Relaxed structures: Cmc21 Gd3GaO6(110) on Pnma GeS(100)

2 cells of Gd3GaO6(110) on 5 of GeS(100), with [001] along [011]; the film is strained by +4.5% and −2.3% in the plane and −0.1% along its normal. The learned potential PET-MAD placed the film on the substrate, for up to three pairs of terminations. DFT then relaxed up to 6 Å on each side of the interface, with the rest of the substrate held and the rest of the film rigid, and the same atoms of each slab alone.

The interface (12 Ga, 36 Gd, 50 Ge, 72 O and 50 S atoms), relaxed in r2SCAN+rVV10:
220
Lattice="3.6021 4.4093 0 -10.8062 8.8186 0 0 0 60.48" pbc="T T F"
Ge -0.901 2.646 7.315
Ge -8.105 7.055 7.315
Ge -4.503 7.055 7.315
Ge -0.901 7.055 7.315
Ge -8.105 11.464 7.315
S -2.699 4.247 7.625
S 0.903 4.247 7.625
S -9.903 8.656 7.625
S -6.301 8.656 7.625
S -2.699 8.656 7.625
S -0.897 2.056 9.657
S -4.499 6.465 9.657
S -0.897 6.465 9.657
S -8.101 10.875 9.657
S -4.499 10.875 9.657
Ge -2.698 4.867 9.958
Ge 0.904 4.867 9.958
Ge -9.902 9.276 9.958
Ge -6.3 9.276 9.958
Ge -2.698 9.276 9.958
Ge -4.503 3.83 12.679
Ge -0.9 3.83 12.679
Ge 2.702 3.83 12.679
Ge -8.105 8.239 12.679
Ge -4.503 8.239 12.679
S -2.702 2.235 12.975
S 0.901 2.235 12.975
S -6.304 6.644 12.975
S -2.702 6.644 12.975
S -6.304 11.054 12.975
S -4.503 4.44 15.044
S -0.9 4.44 15.044
S 2.702 4.44 15.044
S -8.105 8.849 15.044
S -4.503 8.849 15.044
Ge 0.9 1.626 15.34
Ge -6.304 6.035 15.34
Ge -2.702 6.035 15.34
Ge 0.9 6.035 15.34
Ge -6.304 10.444 15.34
Ge -0.9 2.784 17.939
Ge -8.105 7.193 17.939
Ge -4.503 7.193 17.939
Ge -0.901 7.193 17.939
Ge -8.105 11.602 17.939
S -2.702 4.379 18.234
S 0.901 4.379 18.234
S -9.906 8.788 18.234
S -6.304 8.788 18.234
S -2.702 8.788 18.234
S -0.9 2.174 20.304
S -4.503 6.584 20.304
S -0.9 6.584 20.304
S -8.105 10.993 20.304
S -4.503 10.993 20.304
Ge -2.702 4.988 20.599
Ge 0.9 4.988 20.599
Ge -9.906 9.398 20.599
Ge -6.304 9.398 20.599
Ge -2.702 9.398 20.599
Ge -4.503 3.83 23.198
Ge -0.9 3.83 23.198
Ge 2.702 3.83 23.198
Ge -8.105 8.239 23.198
Ge -4.503 8.239 23.198
S -2.702 2.235 23.494
S 0.901 2.235 23.494
S -6.304 6.644 23.494
S -2.702 6.644 23.494
S -6.304 11.054 23.494
S -4.503 4.44 25.563
S -0.9 4.44 25.563
S 2.702 4.44 25.563
S -8.105 8.849 25.563
S -4.503 8.849 25.563
Ge 0.9 1.626 25.859
Ge -6.304 6.035 25.859
Ge -2.702 6.035 25.859
Ge 0.9 6.035 25.859
Ge -6.304 10.444 25.859
Ge -0.953 2.956 28.368
Ge -8.139 7.118 28.537
Ge -8.168 11.642 28.518
Ge -4.469 7.24 28.595
Ge -0.855 7.164 28.638
S -6.362 8.763 28.648
S 0.932 4.558 28.735
S -2.752 4.341 28.78
S -9.909 8.746 28.811
S -2.643 8.852 28.905
S -0.782 2.293 30.776
S -8.176 10.997 30.855
Ge 1.05 5.169 31.005
S -4.57 6.765 30.977
S -4.576 10.907 30.954
Ge -6.228 5.158 31.133
S -0.807 6.527 31.095
Ge -6.367 9.153 31.086
Ge -9.925 9.406 31.114
Ge -2.245 4.727 32.089
O -0.688 4.252 33.407
Gd 1.623 3.487 33.519
O -5.802 8.688 33.532
O -2.783 5.878 33.626
Gd -3.741 7.938 33.564
O -8.27 10.39 33.871
Ga -1.084 5.776 34.445
Ga -6.523 10.169 34.374
O -0.119 7.284 34.568
O -5.515 11.668 34.608
O 2.612 4.831 34.95
O -2.734 9.245 35.025
Gd -1.522 2.636 35.105
Gd -6.902 7.084 35.054
O 0.669 2.764 35.422
O -4.615 7.085 35.431
Gd -9.439 9.374 35.643
Gd -4.061 4.94 35.713
O -1.64 4.841 35.957
O -7.016 9.191 35.962
O 1.151 6.266 37.021
O -4.225 10.675 37.01
Gd 1.76 3.901 37.074
Gd -3.649 8.327 37.086
O -1.394 8.147 37.402
O -6.806 12.567 37.394
O -8.778 10.497 37.637
O -3.365 6.077 37.675
Gd -6.538 10.375 37.831
Gd -1.143 5.964 37.883
O -0.281 3.777 38.383
O -5.672 8.186 38.39
Ga -1.614 2.498 38.569
Ga -7.019 6.914 38.559
O 2.424 5.191 39.167
O -2.979 9.6 39.167
Gd -4.338 4.883 39.282
Gd -9.741 9.292 39.282
O -3.092 2.839 39.643
O -8.495 7.249 39.643
O -1.735 5.394 40.141
O -7.138 9.803 40.141
Gd 0.548 4.609 40.497
Gd -4.855 9.019 40.497
O 1.272 2.471 40.608
O -4.131 6.881 40.608
Ga -2.355 6.771 41.236
Ga -7.758 11.181 41.236
O -1.318 8.322 41.409
O -6.721 12.731 41.409
Gd -2.648 3.547 41.959
Gd -8.051 7.956 41.959
O 1.509 5.792 42.137
O -3.894 10.201 42.137
O -0.486 3.763 42.366
O -5.889 8.172 42.366
Gd 0.15 1.58 42.673
Gd -5.253 5.989 42.673
O -2.836 5.838 42.798
O -8.239 10.247 42.798
O -0.043 7.256 43.933
O -5.446 11.665 43.933
Gd 0.598 4.907 44.067
Gd -4.805 9.316 44.067
O 2.861 4.704 44.378
O -2.542 9.113 44.378
O 0.84 2.657 44.606
O -4.563 7.066 44.606
Gd -2.347 6.923 44.772
Gd -7.75 11.332 44.772
O -1.492 4.773 45.321
O -6.895 9.182 45.321
Ga -2.828 3.484 45.496
Ga -8.231 7.893 45.496
O 1.224 6.17 46.125
O -4.179 10.579 46.125
Gd -0.135 1.452 46.24
Gd -5.538 5.862 46.24
O -4.291 3.818 46.602
O -9.694 8.228 46.602
O -2.935 6.373 47.099
O -8.338 10.782 47.099
Gd -0.651 5.588 47.456
Gd -6.054 9.998 47.456
O 0.072 3.45 47.567
O -5.331 7.86 47.567
Ga 1.848 3.341 48.194
Ga -3.555 7.75 48.194
O 2.856 4.909 48.326
O -2.547 9.319 48.326
Gd -3.868 4.496 48.93
Gd -9.271 8.905 48.93
O 0.31 6.763 49.032
O -5.093 11.172 49.032
O -1.675 4.708 49.33
O -7.078 9.117 49.33
Gd -1.058 2.543 49.532
Gd -6.462 6.953 49.532
O 1.338 2.371 49.697
O -4.065 6.78 49.697
O -1.288 8.092 50.8
O -6.691 12.502 50.8
Gd -0.653 5.837 51.039
Gd -6.056 10.247 51.039
O 1.617 5.62 51.12
O -3.786 10.03 51.12
Gd 2.006 3.415 51.598
Gd -3.397 7.824 51.598
O -0.294 3.58 51.694
O -5.697 7.989 51.694
O -2.892 5.715 52.158
O -8.295 10.124 52.158
Ga -4.119 4.376 52.447
Ga -9.522 8.785 52.447
Gd -1.392 2.216 52.908
Gd -6.796 6.625 52.908
O 0.148 7.136 52.944
O -5.255 11.545 52.944
O -0.363 0.344 53.219
O -5.767 4.754 53.219

The strained slab of Cmc21 Gd3GaO6(110) alone (12 Ga, 36 Gd and 72 O atoms), relaxed in r2SCAN+rVV10:
120
Lattice="3.6021 4.4093 0 -10.8062 8.8186 0 0 0 33.6" pbc="T T F"
O -0.523 4.126 6.869
O -5.926 8.536 6.869
Gd 1.56 3.502 7.146
O -2.967 5.946 7.143
Gd -3.843 7.912 7.146
O -8.37 10.355 7.143
Ga -1.218 5.661 7.657
Ga -6.621 10.07 7.657
O -0.18 7.15 7.95
O -5.583 11.559 7.95
O 2.635 4.842 8.448
O -2.769 9.251 8.448
Gd -1.582 2.66 8.504
Gd -6.985 7.069 8.504
O 0.683 2.72 8.948
O -4.72 7.129 8.948
Gd -4.066 4.946 9.093
Gd -9.469 9.356 9.093
O -1.7 4.791 9.322
O -7.103 9.2 9.322
O 1.145 6.257 10.457
O -4.258 10.666 10.457
Gd 1.766 3.906 10.575
Gd -3.637 8.315 10.575
O -1.393 8.139 10.829
O -6.796 12.548 10.829
O -3.372 6.069 11.083
O -8.775 10.478 11.083
Gd -1.145 5.938 11.23
Gd -6.548 10.347 11.23
O -0.283 3.775 11.814
O -5.686 8.184 11.814
Ga -1.625 2.501 11.994
Ga -7.028 6.91 11.994
O 2.424 5.189 12.596
O -2.979 9.598 12.596
Gd -4.338 4.88 12.71
Gd -9.741 9.29 12.71
O -3.092 2.837 13.072
O -8.495 7.246 13.072
O -1.735 5.391 13.569
O -7.138 9.8 13.569
Gd 0.548 4.607 13.926
Gd -4.855 9.016 13.926
O 1.272 2.469 14.037
O -4.131 6.878 14.037
Ga -2.355 6.769 14.664
Ga -7.759 11.178 14.664
O -1.318 8.32 14.837
O -6.721 12.729 14.837
Gd -2.648 3.544 15.388
Gd -8.051 7.954 15.388
O 1.509 5.79 15.565
O -3.894 10.199 15.565
O -0.486 3.76 15.795
O -5.889 8.17 15.795
Gd 0.15 1.578 16.102
Gd -5.254 5.987 16.102
O -2.836 5.835 16.227
O -8.239 10.244 16.227
O -0.043 7.254 17.362
O -5.446 11.663 17.362
Gd 0.598 4.904 17.495
Gd -4.805 9.313 17.495
O 2.861 4.702 17.806
O -2.542 9.111 17.806
O 0.84 2.654 18.034
O -4.563 7.064 18.034
Gd -2.347 6.92 18.201
Gd -7.75 11.329 18.201
O -1.492 4.77 18.75
O -6.895 9.18 18.75
Ga -2.828 3.482 18.925
Ga -8.231 7.891 18.925
O 1.225 6.168 19.554
O -4.179 10.577 19.554
Gd -0.135 1.45 19.669
Gd -5.538 5.859 19.669
O -4.291 3.816 20.031
O -9.694 8.225 20.031
O -2.935 6.37 20.528
O -8.338 10.779 20.528
Gd -0.651 5.586 20.884
Gd -6.054 9.995 20.884
O 0.072 3.448 20.995
O -5.331 7.857 20.995
Ga 1.848 3.338 21.623
Ga -3.555 7.748 21.623
O 2.856 4.907 21.755
O -2.547 9.316 21.755
Gd -3.868 4.494 22.359
Gd -9.271 8.903 22.359
O 0.31 6.76 22.46
O -5.093 11.17 22.46
O -1.675 4.705 22.758
O -7.078 9.115 22.758
Gd -1.058 2.541 22.961
Gd -6.462 6.95 22.961
O 1.338 2.368 23.125
O -4.065 6.778 23.125
O -1.288 8.09 24.229
O -6.691 12.499 24.229
O 1.617 5.618 24.548
Gd -0.653 5.835 24.468
O -3.786 10.027 24.548
Gd -6.056 10.244 24.468
Gd 2.006 3.412 25.027
Gd -3.397 7.822 25.027
O -0.294 3.577 25.122
O -5.697 7.986 25.122
O -2.892 5.712 25.587
O -8.295 10.121 25.587
Ga -4.119 4.373 25.876
Ga -9.522 8.782 25.876
Gd -1.392 2.213 26.336
Gd -6.796 6.623 26.336
O 0.148 7.133 26.372
O -5.255 11.543 26.372
O -0.363 0.342 26.648
O -5.767 4.751 26.648
